Relaxed crystal structures

Rb5Co3O8 (Cc), relaxed in r2SCAN+U:
{"group": "Cc", "cell": {"a": 11.83, "b": 11.855, "c": 10.277, "beta": 124.31}, "sites": [["Rb", "4a", 0, 0.0967, 0], ["Rb", "4a", 0.0553, 0.142, 0.6881], ["Rb", "4a", 0.1273, 0.3853, 0.2711], ["Rb", "4a", 0.2371, 0.0968, 0.4588], ["Rb", "4a", 0.4303, 0.1485, 0.9244], ["Co", "4a", 0.1875, 0.365, 0.9449], ["Co", "4a", 0.2936, 0.4066, 0.6979], ["Co", "4a", 0.3409, 0.15, 0.2082], ["O", "4a", 0.0122, 0.3682, 0.7525], ["O", "4a", 0.1845, 0.4776, 0.062], ["O", "4a", 0.2145, 0.2796, 0.6024], ["O", "4a", 0.2369, 0.2179, 0.0084], ["O", "4a", 0.2696, 0.0197, 0.21], ["O", "4a", 0.3012, 0.4155, 0.8813], ["O", "4a", 0.3351, 0.2393, 0.3384], ["O", "4a", 0.4613, 0.4262, 0.7503]]}

K3SrCo4O8 (P-4), relaxed in r2SCAN+U:
{"group": "P-4", "cell": {"a": 5.766, "c": 6.982}, "sites": [["Co", "1a", 0, 0, 0], ["Co", "1d", 0.5, 0.5, 0.5], ["Co", "2g", 0, 0.5, 0.2644], ["Sr", "1b", 0, 0, 0.5], ["K", "1c", 0.5, 0.5, 0], ["K", "2g", 0, 0.5, 0.7621], ["O", "4h", 0.1305, 0.2456, 0.1346], ["O", "4h", 0.2328, 0.6584, 0.3896]]}

SrCoTc2O6 (R3), relaxed in r2SCAN+U:
{"group": "R3", "cell": {"a": 5.422, "c": 13.68}, "sites": [["Sr", "3a", 0, 0, 0.76], ["Co", "3a", 0, 0, 0.2931], ["Tc", "3a", 0, 0, 1.0023], ["Tc", "3a", 0, 0, 0.5058], ["O", "9b", 0.377, -0.0037, 0.2528], ["O", "9b", 0.5713, 0.0123, 0.7462]]}

Rb3SrCo4O8 (P-4), relaxed in r2SCAN+U:
{"group": "P-4", "cell": {"a": 5.834, "c": 7.257}, "sites": [["Co", "1a", 0, 0, 0], ["Co", "1d", 0.5, 0.5, 0.5], ["Co", "2g", 0, 0.5, 0.2711], ["Sr", "1b", 0, 0, 0.5], ["Rb", "1c", 0.5, 0.5, 0], ["Rb", "2g", 0, 0.5, 0.7611], ["O", "4h", 0.1081, 0.2481, 0.1352], ["O", "4h", 0.2259, 0.6504, 0.4026]]}

Co3Fe9O16 (P2), relaxed in r2SCAN+U:
{"group": "P2", "cell": {"a": 5.951, "b": 5.968, "c": 8.373, "beta": 90.02}, "sites": [["Fe", "2e", 0.253, 0.252, 0.3755], ["Fe", "2e", 0.7469, 0.746, 0.8748], ["Fe", "1a", 0, 0.2429, 0], ["Fe", "1c", 0.5, 0.2438, 0], ["Fe", "1d", 0.5, 0.7569, 0.5], ["Fe", "2e", 0.7549, 0.5006, 0.2501], ["Co", "1b", 0, 0.7521, 0.5], ["Co", "2e", 0.7533, -0.0016, 0.2502], ["O", "2e", 0.9917, 0.2589, 0.2473], ["O", "2e", 0.0117, 0.7419, 0.7492], ["O", "2e", 0.7418, 0.989, 0.4992], ["O", "2e", 0.2611, 0.0068, -0.0002], ["O", "2e", 0.5122, 0.2557, 0.2417], ["O", "2e", 0.4896, 0.7396, 0.7397], ["O", "2e", 0.7423, 0.5099, 0.4908], ["O", "2e", 0.2605, 0.4907, 0.9905]]}

Cs3Co2O5 (P1), relaxed in r2SCAN+U:
{"group": "P1", "cell": {"a": 5.475, "b": 5.824, "c": 7.547, "alpha": 73.46, "beta": 70.03, "gamma": 63.24}, "sites": [["Cs", "1a", 0, 0, 0], ["Cs", "1a", 0.1537, 0.1901, 0.4914], ["Cs", "1a", 0.5686, 0.5925, 0.245], ["Co", "1a", 0.3885, 0.4135, 0.8344], ["Co", "1a", 0.7815, 0.7836, 0.6524], ["O", "1a", 0.1589, 0.639, 0.6836], ["O", "1a", 0.2088, 0.3678, 0.0753], ["O", "1a", 0.586, 0.1048, 0.7508], ["O", "1a", 0.6323, 0.5543, 0.8236], ["O", "1a", 0.808, 0.855, 0.4075]]}

Cs3Co2O5 (P21), relaxed in r2SCAN+U:
{"group": "P2_1", "cell": {"a": 6.011, "b": 6.442, "c": 10.848, "beta": 106}, "sites": [["Co", "2a", 0.5453, 0.4071, 0.0921], ["Co", "2a", 0.1399, 0.5, 0.2771], ["Cs", "2a", 0.0308, 0.0661, 0.0655], ["Cs", "2a", 0.6331, -0.1085, 0.2626], ["Cs", "2a", 0.2659, -0.0981, 0.5302], ["O", "2a", 0.494, 0.1562, 0.0009], ["O", "2a", 0.8479, 0.4062, 0.1942], ["O", "2a", 0.3477, 0.3945, 0.1958], ["O", "2a", 0.14, 0.7704, 0.264], ["O", "2a", 1.218, 0.4239, 0.4388]]}

Cs3Co2O5 (C2/m), relaxed in r2SCAN+U:
{"group": "C2/m", "cell": {"a": 12.368, "b": 6.045, "c": 12.316, "beta": 115.22}, "sites": [["Co", "4i", 0.0907, 0, 0.1122], ["Co", "4i", 0.6542, 0, 0.2804], ["Cs", "4i", 0.3275, 0, 0.4166], ["Cs", "4i", 0.9709, 0, 0.3112], ["Cs", "4i", 0.64, 0, 0.9574], ["O", "4i", 0.0809, 0, -0.0458], ["O", "8j", 0.1497, 0.257, 0.1887], ["O", "4i", 0.7888, 0, 0.4112], ["O", "4i", 0.5299, 0, 0.3141]]}
